Relaxed crystal structures

KSb4F13 (I-4), relaxed in r2SCAN:
{"group": "I-4", "cell": {"a": 9.552, "c": 6.37}, "sites": [["K", "2a", 0, 0, 0], ["Sb", "8g", 0.0241, 0.2979, 0.4971], ["F", "2c", 0, 0.5, 0.25], ["F", "8g", 0.0709, 0.85, 0.6633], ["F", "8g", 0.0845, 0.3675, 0.9032], ["F", "8g", 0.0958, 0.7701, 0.2713]]}

KSbF6 (R-3), relaxed in r2SCAN:
{"group": "R-3", "cell": {"a": 7.445, "c": 7.444}, "sites": [["K", "3b", 0, 0, 0.5], ["Sb", "3a", 0, 0, 0], ["F", "18f", 0.0632, 0.2289, 0.1513]]}

KSbF6 (R-3), relaxed in LDA:
{"group": "R-3", "cell": {"a": 7.216, "c": 7.185}, "sites": [["K", "3b", 0, 0, 0.5], ["Sb", "3a", 0, 0, 0], ["F", "18f", 0.0607, 0.2338, 0.1575]]}
